Relaxed structures from a DFT study of HfF4 adsorbed on amorphous Si2N2O with 1.7 NH2, 3.4 OH and 3.4 NH per nm²

They can include metastable forms and reference structures, such as a clean host or a free molecule. Learned potentials proposed many of the starting structures, and made any amorphous part.

A slab (F4H24HfN38O18Si35), relaxed in r2SCAN+rVV10 with the first 43 atoms held:
120
Lattice="10.922 0 0 0.0679 10.7905 0 0 0 33" pbc="T T F"
H 0.708 9.594 5
H 10.115 7.177 5.79
N 0.896 10.101 5.853
H 7.609 5.787 5.981
H 4.85 7.588 6.139
H 3.106 3.447 6.18
H 0.412 4.178 6.151
H 6.426 8.573 6.28
H 3.903 5.499 6.486
H 7.761 3.693 6.649
O 9.733 1.228 6.785
H 4.053 0.94 6.923
N 7.094 8.241 6.956
Si 10.594 10.637 6.956
N 2.712 3.195 7.079
Si 4.576 6.609 7.206
Si 7.427 6.565 7.23
Si 10.137 7.73 7.165
N 9.49 9.339 7.226
N 7.232 0.273 7.261
Si 1.631 9.395 7.302
H 3.095 9.39 7.338
N 7.762 3.068 7.436
Si 1.142 3.917 7.402
H 6.286 0.528 7.525
Si 8.35 1.5 7.583
N 0.922 7.84 7.628
Si 3.59 1.934 7.909
Si 7.85 9.495 7.861
N 6.018 6.035 8.082
N 8.939 6.819 8.06
N 0.775 10.541 8.269
N 3.588 7.161 8.469
O 0.424 2.97 8.571
N 1.164 5.246 8.554
Si 1.85 6.815 8.665
O 4.874 2.335 8.835
O 2.588 1.441 9.069
Si 8.107 3.356 9.133
N 8.503 1.684 9.304
N 9.365 4.446 9.44
Si 9.002 6.091 9.548
Si 0.161 4.258 9.594
Si 1.454 0.444 9.61
N 7.654 9.656 9.611
Si 6.16 5.465 9.728
N 6.687 3.828 9.956
Si 3.83 7.178 10.188
Si 7.768 0.536 10.257
Si 5.559 2.571 10.291
O 10.333 6.609 10.295
N 2.099 7.258 10.345
O 2.444 10.035 10.266
N 7.524 6.305 10.387
O 4.797 5.896 10.497
N 0.429 1.043 10.892
N 6.264 1.11 10.967
O 4.385 8.374 11.14
Si 1.799 8.783 11.066
N 0.128 9.109 11.087
O 4.585 3.385 11.285
N 0.425 4.024 11.324
Si 7.963 9.203 11.317
N 8.796 10.722 11.538
Si 10.424 7.637 11.561
Si 10.466 10.618 11.7
Si 0.832 2.42 11.872
Si 8.009 6.399 12.025
N 8.821 7.904 11.982
N 2.452 2.242 12.323
Si 5.92 0.165 12.436
N 6.63 9.316 12.407
Si 3.68 3.386 12.604
Si 10.772 5.07 12.723
N 0.367 6.74 12.709
N 2.304 8.687 12.713
Si 3.976 8.977 12.656
N 4.311 10.681 12.745
N 8.996 5.143 12.766
O 3.204 4.828 13.145
O 10.898 2.17 13.269
N 6.845 6.409 13.265
O 10.722 10.495 13.323
Si 3.244 1.132 13.402
O 6.64 0.967 13.688
Si 6.431 8.067 13.678
N 4.406 2.406 13.822
Si 1.368 7.693 13.78
N 4.772 8.205 13.943
O 6.886 3.65 13.964
Si 7.713 5.054 13.963
N 0.636 4.574 14.175
Si 0.321 0.907 14.257
Si 6.01 2.32 14.341
H 4.23 7.489 14.424
N 2.018 0.674 14.494
H 0.392 3.665 14.536
Si 2.268 5.043 14.503
H 10.77 9.114 14.522
N 2.361 6.72 14.782
O 0.485 8.49 14.894
O 7.395 8.346 14.976
H 2.226 0.008 15.23
H 7.502 9.255 15.264
N 8.213 5.361 15.604
O 10.505 0.974 15.675
H 9.208 5.183 15.739
O 2.777 4.199 15.785
H 8.069 6.346 15.837
H 2.197 6.952 15.757
H 9.864 1.647 15.955
N 6.108 2.128 16.079
H 3.677 4.376 16.097
H 6.638 1.312 16.368
H 5.192 2.061 16.514
F 5.545 4.77 16.534
F 8.712 2.864 16.601
Hf 7.181 3.94 17.255
F 7.931 5.285 18.382
F 6.544 2.882 18.713

A slab (H24N38O18Si35), relaxed in r2SCAN+rVV10 with the first 43 atoms held:
115
Lattice="10.922 0 0 0.0679 10.7905 0 0 0 29" pbc="T T F"
H 0.708 9.594 5
H 10.115 7.177 5.79
N 0.896 10.101 5.853
H 7.609 5.787 5.981
H 4.85 7.588 6.139
H 3.106 3.447 6.18
H 0.412 4.178 6.151
H 6.426 8.573 6.28
H 3.903 5.499 6.486
H 7.761 3.693 6.649
O 9.733 1.228 6.785
H 4.053 0.94 6.923
N 7.094 8.241 6.956
Si 10.594 10.637 6.956
N 2.712 3.195 7.079
Si 4.576 6.609 7.206
Si 7.427 6.565 7.23
Si 10.137 7.73 7.165
N 9.49 9.339 7.226
N 7.232 0.273 7.261
Si 1.631 9.395 7.302
H 3.095 9.39 7.338
N 7.762 3.068 7.436
Si 1.142 3.917 7.402
H 6.286 0.528 7.525
Si 8.35 1.5 7.583
N 0.922 7.84 7.628
Si 3.59 1.934 7.909
Si 7.85 9.495 7.861
N 6.018 6.035 8.082
N 8.939 6.819 8.06
N 0.775 10.541 8.269
N 3.588 7.161 8.469
O 0.424 2.97 8.571
N 1.164 5.246 8.554
Si 1.85 6.815 8.665
O 4.874 2.335 8.835
O 2.588 1.441 9.069
Si 8.107 3.356 9.133
N 8.503 1.684 9.304
N 9.365 4.446 9.44
Si 9.002 6.091 9.548
Si 0.161 4.258 9.594
Si 1.458 0.439 9.608
N 7.654 9.66 9.61
Si 6.164 5.467 9.73
N 6.687 3.829 9.953
Si 3.831 7.171 10.188
Si 7.768 0.538 10.257
Si 5.567 2.568 10.288
O 10.335 6.608 10.292
N 2.1 7.253 10.347
O 2.449 10.032 10.269
N 7.524 6.309 10.393
O 4.796 5.888 10.497
N 0.433 1.039 10.888
N 6.268 1.113 10.973
O 4.386 8.366 11.143
Si 1.804 8.778 11.067
N 0.133 9.107 11.076
O 4.591 3.364 11.29
N 0.418 4.021 11.322
Si 7.959 9.207 11.316
N 8.796 10.726 11.538
Si 10.424 7.638 11.556
Si 10.465 10.613 11.683
Si 0.831 2.422 11.865
Si 8.008 6.411 12.037
N 8.824 7.915 11.975
N 2.449 2.235 12.329
Si 5.913 0.171 12.441
N 6.623 9.329 12.4
Si 3.684 3.373 12.599
Si 10.742 5.072 12.721
N 0.362 6.741 12.709
N 2.305 8.675 12.719
Si 3.979 8.972 12.658
N 4.3 10.68 12.741
N 8.98 5.154 12.768
O 3.196 4.822 13.109
O 10.897 2.147 13.258
N 6.867 6.455 13.292
O 10.716 10.471 13.314
Si 3.244 1.127 13.406
O 6.588 0.962 13.721
Si 6.44 8.097 13.692
O 6.809 3.685 13.806
Si 1.374 7.669 13.781
N 4.381 2.412 13.868
Si 7.68 5.054 13.986
N 4.773 8.217 13.955
N 0.626 4.561 14.146
Si 0.334 0.882 14.225
Si 6.034 2.362 14.36
H 4.247 7.472 14.408
N 2.017 0.668 14.51
Si 2.258 5.009 14.465
H 10.786 9.087 14.53
H 0.339 3.691 14.564
N 2.357 6.678 14.783
O 0.518 8.485 14.909
O 7.39 8.473 14.976
H 7.434 9.41 15.181
H 2.278 10.709 15.167
H 3.376 3.39 15.456
H 9.552 1.059 15.646
N 8.039 5.24 15.627
O 10.512 1.001 15.66
O 2.829 4.147 15.718
H 2.207 6.91 15.759
H 8.467 6.108 15.917
N 6.358 2.291 16.034
H 8.395 4.46 16.16
H 6.009 1.513 16.573
H 6.261 3.147 16.564
